Relaxed structures: Ima2 Ca2Al2O5(010) on Fm-3m BaTe(100)

1 cell of Ca2Al2O5(010) on 3 of BaTe(100), with [001] along [011]; the film is strained by +3.6% and −4.8% in the plane and −0.5% along its normal. The learned potential PET-MAD placed the film on the substrate, for up to three pairs of terminations. DFT then relaxed up to 6 Å on each side of the interface, with the rest of the substrate held and the rest of the film rigid, and the same atoms of each slab alone.

The interface (28 Al, 18 Ba, 28 Ca, 70 O and 18 Te atoms), relaxed in r2SCAN+rVV10:
162
Lattice="4.9642 0 0 0 14.8927 0 0 0 51.2" pbc="T T F"
Te 0.005 0.005 6.517
Te 0.005 4.969 6.517
Te 0.005 9.933 6.517
Ba 2.488 2.485 6.596
Ba 2.488 7.449 6.596
Ba 2.488 12.414 6.596
Ba 0.006 0.006 9.997
Te 2.486 2.488 10.018
Ba 0.006 4.97 9.997
Te 2.486 7.453 10.018
Ba 0.006 9.934 9.997
Te 2.486 12.417 10.018
Te 0 0 13.519
Ba 2.482 2.482 13.519
Te 0 4.964 13.519
Ba 2.482 7.446 13.519
Te 0 9.928 13.519
Ba 2.482 12.411 13.519
Ba 0 0 17.029
Te 2.482 2.482 17.029
Ba 0 4.964 17.029
Te 2.482 7.446 17.029
Ba 0 9.928 17.029
Te 2.482 12.411 17.029
Ba 2.508 2.449 20.508
Te 0.029 4.947 20.468
Ba 2.498 7.474 20.505
Te 0.001 14.872 20.528
Te 4.958 9.932 20.556
Ba 2.458 12.38 20.622
Ba 0.17 4.983 23.827
Te 2.559 7.321 23.936
Te 2.618 2.573 24.012
Ba 0.003 0.034 24.074
Ba 4.877 9.831 24.203
Te 2.236 12.37 24.294
O 4.888 0.806 26.432
O 4.714 8.611 26.365
O 4.326 12.034 26.679
Al 1.061 11.991 26.93
Ca 3.528 6.85 27.037
Ca 3.56 2.659 27.072
O 1.099 6.402 27.211
O 1.128 3.185 27.276
Al 0.998 8.389 27.602
O 1.388 10.356 27.576
Ca 3.683 14 27.569
Al 0.995 1.404 27.657
Ca 3.67 10.174 27.683
Al 0.808 4.813 27.89
O 1.513 13.341 27.904
O 3.98 4.763 28.052
O 2.509 1.119 28.514
O 2.474 8.224 28.658
O 4.935 8.389 29.023
O 4.96 1.238 29.055
O 1.525 4.797 29.504
Al 3.302 4.784 29.718
O 3.683 10.676 29.903
O 3.694 13.869 29.948
Ca 1.143 14.272 29.961
Ca 1.116 10.124 30.055
Al 3.614 0.977 30.175
Al 3.595 8.348 30.175
Ca 1.089 6.863 30.345
Ca 1.074 2.727 30.407
O 3.641 6.361 30.443
O 3.615 3.234 30.465
Al 3.348 12.248 30.579
O 1.593 12.223 30.878
O 2.284 0.932 31.411
O 2.303 8.597 31.443
O 4.765 0.943 31.615
O 4.778 8.593 31.592
O 4.057 12.214 32.201
Al 0.851 12.214 32.48
O 1.161 3.158 32.612
O 1.161 6.376 32.609
Ca 3.568 2.648 32.752
Ca 3.567 6.887 32.753
Al 1.105 1.045 32.872
Al 1.104 8.489 32.871
Ca 3.568 10.094 32.99
Ca 3.567 14.334 32.991
O 1.163 10.606 33.132
O 1.161 13.822 33.134
Al 0.851 4.768 33.264
O 4.057 4.768 33.542
O 2.34 1.17 34.22
O 4.821 1.169 34.203
O 2.339 8.365 34.221
O 4.821 8.366 34.203
O 1.575 4.768 34.882
Al 3.333 4.768 35.161
O 3.643 10.605 35.294
O 3.643 13.822 35.291
Ca 1.086 10.094 35.433
Ca 1.085 14.333 35.434
Al 3.587 1.043 35.552
Al 3.587 8.491 35.553
Ca 1.086 2.647 35.671
Ca 1.085 6.887 35.672
O 3.645 3.16 35.813
O 3.643 6.375 35.815
Al 3.333 12.214 35.945
O 1.575 12.214 36.223
O 2.339 0.92 36.884
O 4.821 0.919 36.902
O 2.339 8.615 36.885
O 4.822 8.616 36.901
O 4.057 12.214 37.563
Al 0.851 12.214 37.842
O 1.161 3.158 37.975
O 1.161 6.376 37.972
Ca 3.568 2.648 38.114
Ca 3.567 6.887 38.115
Al 1.105 1.045 38.234
Al 1.104 8.489 38.233
Ca 3.568 10.094 38.352
Ca 3.567 14.334 38.353
O 1.163 10.606 38.494
O 1.161 13.822 38.496
Al 0.851 4.768 38.626
O 4.057 4.768 38.904
O 4.782 1.176 39.503
O 4.782 8.358 39.502
O 2.303 1.166 39.646
O 2.302 8.368 39.647
O 1.588 4.769 40.25
Al 3.353 4.769 40.545
O 3.637 10.643 40.615
O 3.638 13.793 40.614
Ca 1.099 10.147 40.725
Ca 1.098 14.285 40.727
Al 3.598 1.073 40.917
Al 3.598 8.45 40.916
Ca 1.109 2.663 41.089
Ca 1.11 6.872 41.093
O 3.677 3.152 41.198
O 3.676 6.389 41.196
Al 3.353 12.218 41.317
O 1.589 12.217 41.579
O 4.915 0.827 42.066
O 4.915 8.711 42.064
O 2.45 0.909 42.456
O 2.45 8.617 42.46
O 4.097 12.217 42.961
Al 0.911 12.218 43.207
O 1.317 6.302 43.345
O 1.312 3.211 43.352
Al 0.972 0.778 43.479
Al 0.971 8.767 43.477
Ca 3.615 2.735 43.608
Ca 3.616 6.796 43.613
Ca 3.589 10.135 43.818
O 1.265 10.608 43.833
O 1.264 13.824 43.842
Ca 3.588 14.294 43.833
Al 0.786 4.76 43.859
O 4.117 4.764 44.336
O 4.728 1.077 44.686
O 4.731 8.458 44.684

The strained slab of Ima2 Ca2Al2O5(010) alone (28 Al, 28 Ca and 70 O atoms), relaxed in r2SCAN+rVV10:
126
Lattice="4.9642 0 0 0 14.8927 0 0 0 32" pbc="T T F"
O 4.788 0.973 6.906
O 4.67 8.502 6.863
O 4.139 12.117 7.212
Ca 3.598 2.675 7.711
O 1.273 3.193 7.72
O 1.238 6.401 7.698
Ca 3.579 6.832 7.673
Al 0.798 12.027 7.688
Ca 3.636 14.158 7.913
Ca 3.592 10.116 7.991
Al 0.983 1.406 8.1
Al 0.959 8.332 8.066
O 1.269 10.422 8.125
Al 0.905 4.807 8.341
O 1.402 13.495 8.286
O 4.09 4.761 8.583
O 2.471 1.116 9.031
O 2.445 8.3 9.134
O 4.937 1.301 9.513
O 4.918 8.301 9.496
O 1.58 4.787 9.972
Al 3.346 4.787 10.226
O 3.688 10.651 10.325
O 3.688 13.86 10.373
Ca 1.129 14.297 10.429
Ca 1.099 10.091 10.514
Al 3.612 0.952 10.639
Al 3.588 8.406 10.641
Ca 1.098 6.848 10.817
Ca 1.094 2.727 10.868
O 3.635 6.373 10.923
O 3.638 3.238 10.961
Al 3.355 12.231 11.015
O 1.592 12.217 11.318
O 2.293 0.925 11.884
O 2.302 8.602 11.915
O 4.775 0.914 12.066
O 4.778 8.609 12.056
O 4.057 12.209 12.659
Al 0.852 12.209 12.938
O 1.162 3.153 13.07
O 1.162 6.371 13.067
Ca 3.569 2.643 13.21
Ca 3.568 6.882 13.211
Al 1.105 1.04 13.329
Al 1.105 8.484 13.329
Ca 3.569 10.089 13.447
Ca 3.568 14.329 13.448
O 1.164 10.601 13.589
O 1.162 13.817 13.591
Al 0.851 4.763 13.721
O 4.057 4.763 14
O 2.341 1.165 14.678
O 4.822 1.164 14.661
O 2.34 8.36 14.679
O 4.822 8.361 14.66
O 1.575 4.763 15.34
Al 3.334 4.763 15.619
O 3.644 13.817 15.748
O 3.644 10.6 15.751
Ca 1.087 10.089 15.891
Ca 1.086 14.328 15.892
Al 3.587 1.038 16.01
Al 3.587 8.486 16.011
Ca 1.087 2.643 16.128
Ca 1.086 6.883 16.129
O 3.646 3.155 16.271
O 3.644 6.37 16.273
Al 3.334 12.209 16.402
O 1.575 12.209 16.681
O 2.34 0.915 17.342
O 2.34 8.61 17.342
O 4.822 0.914 17.36
O 4.823 8.611 17.359
O 4.057 12.209 18.021
Al 0.852 12.209 18.3
O 1.162 3.153 18.432
O 1.162 6.371 18.429
Ca 3.569 2.643 18.572
Ca 3.568 6.882 18.573
Al 1.105 1.04 18.692
Al 1.105 8.484 18.691
Ca 3.569 10.089 18.809
Ca 3.568 14.329 18.811
O 1.164 10.601 18.952
O 1.162 13.817 18.954
Al 0.851 4.763 19.083
O 4.057 4.763 19.362
O 4.783 1.171 19.961
O 4.783 8.353 19.96
O 2.304 1.161 20.103
O 2.303 8.363 20.105
O 1.589 4.764 20.707
Al 3.354 4.764 21.003
O 3.638 10.638 21.073
O 3.638 13.788 21.072
Ca 1.1 10.142 21.183
Ca 1.099 14.28 21.185
Al 3.598 1.068 21.375
Al 3.599 8.445 21.374
Ca 1.11 2.658 21.546
Ca 1.111 6.867 21.551
O 3.678 3.147 21.656
O 3.677 6.384 21.654
Al 3.354 12.213 21.774
O 1.59 12.212 22.036
O 4.916 0.822 22.523
O 4.916 8.707 22.522
O 2.451 0.905 22.914
O 2.451 8.612 22.918
O 4.098 12.213 23.419
Al 0.911 12.213 23.665
O 1.312 3.206 23.81
O 1.317 6.297 23.803
Al 0.972 0.773 23.937
Al 0.972 8.763 23.935
Ca 3.616 2.73 24.066
Ca 3.617 6.791 24.07
Al 0.787 4.755 24.317
Ca 3.59 10.13 24.275
O 1.266 10.603 24.29
O 1.265 13.819 24.3
Ca 3.589 14.29 24.291
O 4.118 4.759 24.794
O 4.729 1.072 25.144
O 4.732 8.453 25.142
